Relaxed crystal structures

BaInGa (C2/m), relaxed in r2SCAN:
{"group": "C2/m", "cell": {"a": 11.689, "b": 5.074, "c": 8.224, "beta": 134.05}, "sites": [["Ba", "4i", 0.2498, 0, 0.3045], ["In", "4i", 0.0784, 0, 0.7461], ["Ga", "4i", 0.4324, 0, 0.0824]]}

BaMgHg (P4/nmm), relaxed in r2SCAN:
{"group": "P4/nmm", "origin": 2, "cell": {"a": 4.775, "c": 8.565}, "sites": [["Ba", "2c", 0.25, 0.25, 0.6619], ["Mg", "2a", 0.75, 0.25, 0], ["Hg", "2c", 0.25, 0.25, 0.2076]]}

BaCaHg (I4mm), relaxed in r2SCAN:
{"group": "I4mm", "cell": {"a": 3.993, "c": 14.26}, "sites": [["Hg", "2a", 0, 0, 0], ["Ba", "2a", 0, 0, 0.3447], ["Ca", "2a", 0, 0, 0.6094]]}

BaCaCd (I4mm), relaxed in PBEsol:
{"group": "I4mm", "cell": {"a": 3.988, "c": 13.92}, "sites": [["Cd", "2a", 0, 0, 0], ["Ba", "2a", 0, 0, 0.3418], ["Ca", "2a", 0, 0, 0.6157]]}

BaCaHg (I4mm), relaxed in PBEsol:
{"group": "I4mm", "cell": {"a": 3.938, "c": 13.846}, "sites": [["Hg", "2a", 0, 0, 0], ["Ba", "2a", 0, 0, 0.3439], ["Ca", "2a", 0, 0, 0.6123]]}

BaSrCd (I4mm), relaxed in r2SCAN:
{"group": "I4mm", "cell": {"a": 4.181, "c": 14.989}, "sites": [["Cd", "2a", 0, 0, 0], ["Ba", "2a", 0, 0, 0.3581], ["Sr", "2a", 0, 0, 0.6231]]}

BaCaPd (I4mm), relaxed in PBEsol:
{"group": "I4mm", "cell": {"a": 3.688, "c": 13.967}, "sites": [["Pd", "2a", 0, 0, 0], ["Ba", "2a", 0, 0, 0.3592], ["Ca", "2a", 0, 0, 0.6093]]}

BaCaTl (I4mm), relaxed in PBEsol:
{"group": "I4mm", "cell": {"a": 4.027, "c": 13.923}, "sites": [["Tl", "2a", 0, 0, 0], ["Ba", "2a", 0, 0, 0.3415], ["Ca", "2a", 0, 0, 0.6133]]}

BaSrHg (I4mm), relaxed in r2SCAN:
{"group": "I4mm", "cell": {"a": 4.115, "c": 14.897}, "sites": [["Hg", "2a", 0, 0, 0], ["Ba", "2a", 0, 0, 0.3607], ["Sr", "2a", 0, 0, 0.6202]]}

BaPtSn (P-6m2), relaxed in PBEsol:
{"group": "P-6m2", "cell": {"a": 4.612, "c": 4.66}, "sites": [["Ba", "1a", 0, 0, 0], ["Pt", "1d", "1/3", "2/3", 0.5], ["Sn", "1f", "2/3", "1/3", 0.5]]}
